Relaxed point defects in MgSe (Fm-3m)

Each is one defect in a periodic cell, named by the atoms that it adds and removes. Nearby atoms may have rearranged, and its site needn't be the most stable one. Unless it was free, the lattice is the bulk crystal's, which may come from another functional.

Ag in place of one Mg atom (AgMg26Se27, charge -1), loosely relaxed in r2SCAN:
54
Lattice="-8.2086 0 8.2086 0 8.2086 8.2086 -8.2086 8.2086 0" pbc="T T T"
Mg -2.708 0 2.708
Se -2.733 2.738 2.733
Mg -8.206 5.499 2.707
Se -5.462 5.465 2.74
Se -8.2 8.209 2.844
Mg -8.209 2.712 5.496
Se -5.468 2.739 5.463
Mg -10.939 5.482 5.47
Se -8.205 5.465 5.458
Mg -5.477 5.477 5.48
Se -2.742 5.466 5.459
Se -10.956 8.21 5.457
Mg -8.211 8.212 5.479
Se -5.466 8.206 5.463
Mg -10.938 10.939 5.47
Mg -5.482 10.939 5.475
Se -8.209 10.954 5.458
Mg -5.494 2.714 8.206
Se -8.208 2.847 8.207
Se -10.952 5.468 8.203
Mg -8.205 5.484 8.205
Se -5.461 5.466 8.208
Mg -2.71 5.496 8.2
Se -13.564 8.206 8.21
Mg -10.931 8.211 8.199
Se -8.208 8.21 8.205
Mg -5.482 8.209 8.207
Se -2.848 8.208 8.199
Mg -8.208 10.933 8.2
Se -10.95 10.952 8.2
Se -5.465 10.953 8.206
Se -8.204 13.564 8.204
Ag -8.208 16.411 8.208
Mg -10.929 5.476 10.933
Se -8.201 5.463 10.948
Mg -5.473 5.478 10.935
Mg -13.703 8.211 10.918
Se -10.947 8.209 10.944
Mg -8.201 8.204 10.929
Mg -16.411 10.921 10.919
Mg -10.938 10.941 10.927
Mg -5.47 10.934 10.936
Se -13.673 10.953 10.947
Se -8.205 10.952 10.948
Se -10.947 13.678 10.941
Se -5.459 8.206 10.952
Se -8.212 8.209 13.563
Mg -8.21 5.495 13.7
Mg -10.92 8.208 13.701
Mg -5.495 8.209 13.701
Se -10.95 10.951 13.664
Se -13.678 13.679 13.673
Mg -10.92 10.921 16.409
Mg -13.703 13.704 16.413

Ag in place of one Mg atom (AgMg26Se27, charge +1), loosely relaxed in r2SCAN:
54
Lattice="-8.2086 0 8.2086 0 8.2086 8.2086 -8.2086 8.2086 0" pbc="T T T"
Se -2.719 2.745 2.738
Se -5.474 5.472 2.74
Se -8.212 8.214 2.669
Mg -5.457 2.75 2.753
Mg -2.733 5.476 2.751
Mg -10.94 8.217 2.758
Mg -5.453 8.216 2.764
Se -8.199 5.54 5.441
Se -8.199 10.895 5.439
Mg -5.463 0.009 5.466
Se -5.471 2.745 5.49
Mg -8.193 2.783 5.505
Mg -2.734 2.753 5.476
Mg -10.943 5.478 5.475
Mg -5.456 5.476 5.478
Se -2.717 5.473 5.488
Se -10.945 8.22 5.488
Mg -8.183 8.217 5.536
Se -5.45 8.219 5.485
Mg -8.196 13.651 5.51
Mg -10.905 2.792 8.22
Mg -5.499 2.789 8.219
Se -8.204 2.981 8.21
Se -10.987 5.549 8.217
Se -5.414 5.547 8.219
Mg -8.201 5.557 8.217
Ag -16.404 8.222 8.217
Se -13.786 8.216 8.201
Mg -10.863 8.218 8.232
Se -8.201 8.222 8.221
Mg -5.54 8.218 8.199
Se -2.61 8.215 8.23
Se -10.988 10.887 8.218
Mg -8.201 10.885 8.216
Se -5.415 10.884 8.218
Se -8.198 13.46 8.219
Mg -10.899 13.644 8.219
Mg -5.499 13.643 8.219
Mg -8.203 2.785 10.922
Se -10.95 8.219 10.944
Mg -8.22 8.217 10.901
Se -5.458 8.218 10.944
Mg -8.204 13.647 10.924
Se -10.929 13.69 10.947
Se -8.2 5.542 10.991
Se -8.201 10.889 10.991
Se -13.681 10.962 10.951
Mg -10.942 10.96 10.959
Mg -13.665 13.685 10.962
Mg -10.946 8.218 13.665
Mg -13.666 10.961 13.687
Se -10.924 10.963 13.697
Se -13.68 13.691 13.7
Se -8.19 8.216 13.771

Ag in place of one Mg atom (AgMg26Se27, atomic moments summing to 0.7 μB), loosely relaxed in r2SCAN:
54
Lattice="-8.2086 0 8.2086 0 8.2086 8.2086 -8.2086 8.2086 0" pbc="T T T"
Mg -5.464 2.748 2.745
Se -2.725 2.746 2.743
Se -5.466 5.478 2.744
Mg -10.927 8.218 2.745
Se -8.203 8.217 2.761
Mg -5.464 8.217 2.753
Mg -5.473 0.01 5.482
Se -5.466 2.746 5.482
Mg -8.198 2.759 5.504
Mg -10.935 5.48 5.482
Se -8.2 5.514 5.457
Mg -5.464 5.48 5.483
Se -2.724 5.479 5.483
Se -10.942 8.219 5.486
Mg -8.189 8.219 5.505
Se -5.455 8.218 5.485
Se -8.2 10.924 5.457
Mg -10.936 10.958 5.481
Mg -8.198 13.677 5.506
Mg -10.909 2.763 8.218
Mg -5.494 2.762 8.217
Se -8.202 2.918 8.215
Se -10.968 5.517 8.217
Mg -8.201 5.525 8.217
Se -5.434 5.516 8.219
Ag -16.41 8.215 8.216
Se -13.692 8.218 8.211
Mg -10.907 8.218 8.227
Se -8.2 8.217 8.217
Mg -5.493 8.218 8.207
Se -2.71 8.217 8.224
Se -10.968 10.92 8.217
Mg -8.2 10.908 8.216
Se -5.433 10.918 8.218
Se -8.198 13.515 8.219
Mg -10.907 13.673 8.219
Mg -5.493 13.673 8.217
Mg -8.201 2.758 10.928
Se -10.946 8.218 10.95
Mg -8.212 8.218 10.928
Se -5.458 8.217 10.95
Mg -8.201 13.677 10.929
Mg -10.934 5.48 10.954
Se -8.199 5.512 10.976
Se -8.2 10.922 10.976
Se -13.675 10.957 10.952
Mg -10.935 10.956 10.953
Mg -13.672 13.687 10.954
Se -10.933 13.689 10.953
Mg -10.936 8.219 13.682
Se -8.197 8.218 13.672
Mg -13.673 10.956 13.691
Se -10.933 10.958 13.691
Se -13.674 13.69 13.692
